Relaxed surfaces of InSeO5H (P212121)

Miller indices refer to the conventional cell with roughly a = 7.8 Å, b = 6.9 Å, c = 7.5 Å. A slab's termination, or an adsorbate's site, needn't be the most stable one. Unless it was free, the lattice is the bulk crystal's, which may come from another functional.

A (010) slab (8 H, 8 In, 40 O and 8 Se atoms), relaxed in r2SCAN+rVV10:
64
Lattice="7.3858 0 0 0 7.7593 0 0 0 27.3774" pbc="T T F"
O 3.95 1.138 7.201
O 3.369 4.538 7.395
H 5.757 0.995 7.924
H 1.613 4.73 7.874
O 0.653 4.762 8.099
O 5.421 6.11 8.065
O 1.957 7.337 8.145
O 6.708 0.98 8.172
Se 2.952 0.893 8.43
In 7.371 6.74 8.547
Se 4.426 4.864 8.555
O 1.995 2.208 8.785
In 7.373 2.884 8.763
O 5.37 3.547 8.977
O 3.861 0.557 9.764
O 3.64 5.321 9.931
O 7.103 6.508 10.628
O 0.328 3.18 10.856
H 2.123 2.995 11.322
O 1.584 0.388 11.609
O 5.772 1.574 11.62
O 3.031 2.947 11.669
In 3.685 0.97 11.835
Se 0.707 6.791 11.92
In 3.747 4.871 12.015
Se 6.675 2.85 12.107
O 1.645 5.482 12.203
O 4.364 6.824 12.353
O 5.773 4.184 12.452
H 5.258 6.882 12.735
O 7.08 7.037 13.187
O 0.224 2.48 13.392
O 3.916 1.4 13.985
O 3.387 4.602 14.191
H 1.565 4.757 14.642
O 2.08 7.455 14.925
O 0.671 4.815 15.025
O 5.337 6.157 15.175
Se 2.982 1.03 15.271
In 0.054 6.768 15.362
In 7.377 2.91 15.543
Se 4.4 4.848 15.457
O 6.724 0.933 15.708
O 2.079 2.305 15.757
O 5.277 3.492 15.768
H 5.816 0.885 16.056
O 4.021 0.7 16.522
O 3.41 5.131 16.749
O 7.332 6.318 17.446
O 0.168 3.323 17.614
O 1.677 0.333 18.4
In 3.68 0.996 18.615
O 5.688 1.672 18.593
In 3.678 4.899 18.83
Se 0.734 6.775 18.823
Se 6.645 2.987 18.947
O 3.015 2.9 19.206
O 5.65 4.302 19.233
O 1.728 5.529 19.313
O 4.346 6.877 19.278
H 2.064 2.885 19.454
H 5.306 6.909 19.504
O 7.062 7.101 19.982
O 0.257 2.742 20.177

A (011) slab (12 H, 12 In, 60 O and 12 Se atoms), relaxed in r2SCAN+rVV10 with the first 58 atoms held:
96
Lattice="7.7593 0 0 0 10.067 0 0 0 31.7029" pbc="T T F"
O 6.79 2.773 11.499
H 4.802 6.538 11.45
O 7.445 6.353 11.922
O 1.589 1.392 12.009
O 6.434 9.661 12.189
O 4.582 4.857 12.303
H 6.837 2.363 12.377
O 2.291 6.831 12.446
O 4.194 1.879 12.525
O 1.326 4.336 12.459
O 3.178 9.466 12.696
Se 1.003 5.895 12.778
Se 2.876 0.99 12.917
Se 6.756 9.86 13.767
Se 4.883 4.956 13.906
O 7.057 1.384 13.988
O 6.171 4.02 14.238
O 5.205 6.514 14.226
O 0.314 8.972 14.159
H 2.957 8.487 14.307
O 0.702 5.994 14.381
O 2.554 1.189 14.495
O 5.468 9.458 14.675
O 3.565 4.497 14.763
H 0.923 4.312 15.234
O 2.911 8.078 15.186
O 0.969 3.405 15.575
In 6.804 2.644 15.776
In 0.956 7.68 15.774
In 2.924 2.788 15.927
In 4.835 7.819 15.929
O 4.849 2.027 16.128
H 4.802 1.12 16.469
O 6.79 7.421 16.517
O 7.445 0.935 16.94
O 1.589 6.041 17.028
O 6.434 4.242 17.208
O 4.582 9.505 17.322
H 6.837 7.012 17.396
O 2.291 1.412 17.465
O 4.194 6.527 17.544
O 1.326 8.985 17.477
O 3.178 4.048 17.715
Se 1.003 0.476 17.797
Se 2.876 5.638 17.936
Se 6.756 4.442 18.786
Se 4.883 9.604 18.925
O 7.057 6.033 19.007
O 5.205 1.096 19.244
O 0.314 3.553 19.177
H 2.957 3.068 19.326
O 6.171 8.668 19.256
O 0.702 0.575 19.4
O 2.554 5.838 19.514
O 5.468 4.04 19.694
O 3.565 9.146 19.781
O 2.911 2.659 20.204
H 0.923 8.961 20.253
O 6.397 4.857 7.15
O 4.559 10.035 7.346
Se 6.719 5.13 8.678
Se 4.95 0.306 8.847
O 7.124 6.71 8.985
O 5.229 1.917 9.121
H 2.876 3.58 9.163
O 0.3 4.225 9.167
O 6.348 9.611 9.345
H 1.082 9.13 9.481
O 5.442 4.814 9.708
O 3.704 9.989 9.92
O 2.849 3.287 10.083
O 1.085 8.597 10.287
In 6.804 8.02 10.64
In 0.92 3.11 10.801
In 4.836 3.134 10.831
O 4.818 7.398 10.998
In 2.997 8.307 10.965
In 6.876 7.192 20.738
O 0.938 8.101 20.705
In 0.956 2.298 20.872
In 4.8 2.322 20.902
In 2.924 7.479 21.063
O 4.964 6.902 21.416
O 6.729 2.145 21.62
O 7.583 5.51 21.783
O 1.562 0.618 21.995
H 4.962 6.369 22.222
O 2.469 5.888 22.358
O 4.18 1.207 22.535
H 6.756 1.852 22.54
O 1.35 3.515 22.582
O 3.245 8.789 22.718
Se 1.07 5.126 22.856
Se 2.84 0.302 23.025
O 0.68 5.464 24.357
O 2.517 0.575 24.553

A (101) slab (8 H, 8 In, 40 O and 8 Se atoms), relaxed in r2SCAN+rVV10:
64
Lattice="6.8407 0 0 0 10.7124 0 0 0 25.3735" pbc="T T F"
O 4.892 7.426 6.768
H 4.024 7.838 6.845
O 0.38 5.972 7.624
O 2.926 5.459 8.149
In 5.067 5.994 8.108
O 2.033 7.979 8.29
O 1.223 2.772 8.427
H 6.345 3.76 8.408
Se 1.647 6.382 8.558
O 5.483 4.064 8.756
O 3.948 9.818 8.842
O 6.584 9.553 9.175
O 5.466 1.229 9.496
In 1.875 9.677 9.536
Se 5.235 10.334 9.728
Se 1.703 2.526 9.942
O 4.719 6.911 10.049
O 1.217 6.133 10.137
O 2.091 0.918 10.242
O 3.041 3.379 10.401
In 5.177 3.054 10.588
O 0.517 2.972 11.021
O 4.945 9.958 11.302
O 1.968 8.754 11.355
Se 5.041 6.455 11.599
O 5.418 4.871 11.732
H 2.355 9.343 12.038
In 1.623 6.853 12.138
O 6.315 7.329 12.18
H 1.083 4.297 12.274
O 4.843 2.16 12.457
O 3.761 6.826 12.547
O 0.34 0.285 12.826
O 1.423 4.951 12.917
H 4.503 2.813 13.1
In 5.043 0.258 13.235
O 2.895 10.493 13.193
H 5.775 8.48 13.336
O 1.998 2.239 13.641
Se 1.621 0.655 13.774
O 5.388 9.069 14.018
O 1.525 7.864 14.072
O 3.938 4.138 14.353
In 1.757 4.056 14.785
O 6.461 3.731 14.973
O 5.512 6.192 15.132
O 4.637 0.977 15.237
O 1.298 0.199 15.325
Se 5.123 4.584 15.431
Se 1.815 7.489 15.645
In 5.295 8.146 15.838
O 2.046 5.881 15.877
O 3.164 8.269 16.199
O 0.527 8.005 16.532
O 2.063 3.047 16.618
Se 5.068 0.728 16.815
O 4.643 4.339 16.946
H 2.924 3.351 16.966
O 5.453 9.843 17.083
O 6.346 1.652 17.225
In 1.646 1.116 17.266
O 3.8 1.139 17.749
H 0.604 9.985 18.528
O 1.472 10.397 18.606

A (001) slab (8 H, 8 In, 40 O and 8 Se atoms), relaxed in r2SCAN+rVV10:
64
Lattice="6.8407 0 0 0 7.7593 0 0 0 28.7108" pbc="T T F"
O 1.217 6.043 7.367
O 2.249 3.481 7.486
H 6.411 6.649 7.806
H 3.754 2.935 8.126
O 5.48 6.686 8.14
Se 1.748 4.81 8.275
O 4.684 2.844 8.477
O 2.885 0.58 8.551
O 0.284 1.285 8.676
In 5.024 0.821 8.916
In 5.146 4.807 9.059
O 0.449 4.427 9.308
O 3.038 5.273 9.267
Se 1.635 0.949 9.56
O 2.093 2.25 10.443
O 1.242 7.418 10.513
O 4.67 0.322 10.951
H 1.01 4.803 10.985
O 5.479 5.47 11.035
O 1.428 4.857 11.87
Se 5.045 6.784 11.916
O 6.542 2.548 12.235
O 4.004 3.258 12.19
In 1.858 2.931 12.503
In 1.624 6.798 12.556
O 3.763 6.448 12.863
O 6.312 7.146 12.888
O 2.017 0.978 13.191
Se 5.254 2.904 13.19
H 2.465 0.935 14.055
O 4.828 1.597 14.094
O 5.645 4.199 14.141
O 2.225 3.561 14.57
O 1.408 6.162 14.617
H 5.886 6.824 14.656
Se 1.834 4.855 15.521
O 5.438 6.781 15.52
O 2.892 0.613 15.822
O 0.342 1.311 15.848
In 5.044 0.962 16.154
In 5.279 4.828 16.208
O 0.584 4.502 16.521
O 3.122 5.211 16.476
Se 1.625 0.975 16.794
O 4.848 2.903 16.841
O 2.059 2.289 17.676
H 4.43 2.956 17.726
O 1.249 7.437 17.759
O 4.663 0.341 18.198
O 5.513 5.51 18.268
Se 5.056 6.81 19.151
O 6.459 2.486 19.444
O 3.87 3.332 19.403
In 1.726 2.952 19.652
In 1.603 6.938 19.795
O 3.705 6.474 20.035
O 1.264 4.915 20.234
O 6.305 7.18 20.16
Se 5.168 2.949 20.436
O 2.06 1.074 20.571
H 0.334 4.824 20.585
H 2.991 1.111 20.905
O 5.67 4.278 21.225
O 4.637 1.716 21.344

A (100) slab (8 H, 8 In, 40 O and 8 Se atoms), relaxed in r2SCAN+rVV10 with the first 36 atoms held:
64
Lattice="6.8407 0 0 0 7.3858 0 0 0 31.8927" pbc="T T F"
O 3.742 3.891 11.453
O 1.412 5.746 11.716
O 5.429 2.053 12.418
O 3.098 0.198 12.681
O 1.445 2.999 13.038
Se 1.805 6.658 13.003
H 1.078 2.102 13.084
In 5.235 7.384 13.051
O 0.562 0.289 13.304
O 5.542 5.339 13.692
O 2.122 5.74 14.321
O 3.982 3.404 14.709
H 4.499 1.591 14.929
O 4.865 0.694 14.975
In 1.815 3.694 14.962
Se 5.225 4.421 15.01
O 6.519 3.494 15.332
O 2.008 1.64 15.595
O 4.832 5.333 16.298
O 0.322 7.187 16.561
In 5.026 0.002 16.93
Se 1.615 0.728 16.883
O 1.975 4.386 16.917
H 2.342 5.284 16.963
O 2.859 7.097 17.184
O 4.719 2.047 17.572
O 1.299 1.646 18.201
O 6.279 3.982 18.588
In 1.606 3.691 18.842
H 5.762 5.795 18.809
Se 5.036 2.965 18.889
O 5.396 6.692 18.855
O 3.742 3.891 19.212
O 1.412 5.746 19.475
O 5.429 2.053 20.177
O 3.098 0.198 20.44
H 4.101 5.877 7.563
O 4.977 5.969 7.954
O 0.183 0.857 8.409
O 2.786 0.462 8.727
O 1.801 3.046 8.995
In 5.035 0.161 9.133
Se 1.521 1.396 9.198
O 4.728 2.133 9.768
O 1.257 1.399 10.834
O 6.301 4.038 10.838
H 5.733 5.854 10.983
Se 5.063 2.988 11.128
In 1.612 3.642 11.092
O 5.407 6.769 11.051
O 1.433 3.076 20.841
Se 1.777 6.681 20.765
In 5.229 7.335 20.801
H 1.108 2.161 20.91
O 0.539 0.345 21.055
O 5.584 5.092 21.059
O 2.113 5.826 22.124
Se 5.319 5.089 22.694
In 1.806 3.854 22.76
O 5.04 6.738 22.898
O 4.055 4.155 23.166
O 6.658 4.55 23.484
O 1.864 2.276 23.939
H 2.739 2.184 24.33

A (010) slab (12 H, 12 In, 60 O and 12 Se atoms), relaxed in r2SCAN+rVV10 with the first 36 atoms held:
96
Lattice="7.3858 0 0 0 7.7593 0 0 0 34.2181" pbc="T T F"
O 7.097 7.057 13.127
O 0.198 2.554 13.367
O 3.891 1.326 14.011
O 3.404 4.582 14.25
H 1.591 4.802 14.767
O 2.047 7.445 14.987
O 0.694 4.849 15.134
O 5.333 6.171 15.101
Se 2.965 1.003 15.304
In 0.002 6.804 15.294
In 7.384 2.924 15.503
Se 4.421 4.883 15.494
O 6.692 0.969 15.664
O 2.053 2.291 15.697
O 5.339 3.565 15.81
H 5.795 0.923 16.031
O 3.982 0.702 16.547
O 3.494 5.205 16.787
O 7.187 6.434 17.431
O 0.289 3.178 17.671
H 2.102 2.957 18.187
O 1.646 0.314 18.408
O 5.746 1.589 18.521
O 2.999 2.911 18.554
In 3.691 0.956 18.715
Se 0.728 6.756 18.724
Se 6.658 2.876 18.914
In 3.694 4.835 18.924
O 1.64 5.468 19.117
O 4.386 6.79 19.084
O 5.74 4.194 19.231
H 5.284 6.837 19.451
O 7.097 7.057 19.968
O 0.198 2.554 20.207
O 3.891 1.326 20.851
O 3.404 4.582 21.091
O 3.957 1.139 7.195
O 3.367 4.543 7.401
H 1.615 4.733 7.835
H 5.757 1 7.894
O 0.651 4.765 8.045
O 6.713 0.982 8.131
O 5.41 6.115 8.084
O 1.973 7.336 8.151
Se 2.962 0.897 8.429
In 7.374 6.743 8.503
Se 4.422 4.861 8.567
In 7.377 2.889 8.723
O 1.997 2.21 8.772
O 5.372 3.542 8.966
O 3.876 0.581 9.763
O 3.633 5.294 9.948
O 7.127 6.477 10.582
O 0.321 3.177 10.821
H 2.115 2.982 11.326
O 1.601 0.369 11.555
O 5.759 1.59 11.619
O 3.011 2.934 11.705
In 3.684 0.965 11.849
Se 0.722 6.778 11.872
Se 6.657 2.88 12.067
In 3.722 4.858 12.052
O 1.635 5.465 12.209
O 4.359 6.813 12.332
O 5.767 4.224 12.393
H 5.246 6.863 12.728
H 1.553 4.776 21.49
O 2.074 7.414 21.825
O 0.666 4.826 21.886
O 5.327 6.174 22.009
Se 2.965 1 22.151
In 0.029 6.781 22.166
Se 4.415 4.861 22.346
In 7.377 2.915 22.369
O 6.704 0.945 22.513
O 2.066 2.289 22.599
O 5.293 3.51 22.663
H 5.808 0.898 22.892
O 4.014 0.702 23.397
O 3.434 5.162 23.636
O 7.326 6.345 24.27
O 0.183 3.299 24.455
O 1.68 0.338 25.252
O 5.689 1.669 25.446
In 3.684 0.991 25.495
In 3.681 4.896 25.715
Se 0.729 6.778 25.651
Se 6.655 2.983 25.789
O 3.02 2.897 26.087
O 5.665 4.303 26.067
O 1.717 5.524 26.134
O 4.344 6.874 26.173
H 2.064 2.88 26.324
H 5.308 6.906 26.383
O 7.06 7.096 26.817
O 0.264 2.74 27.023
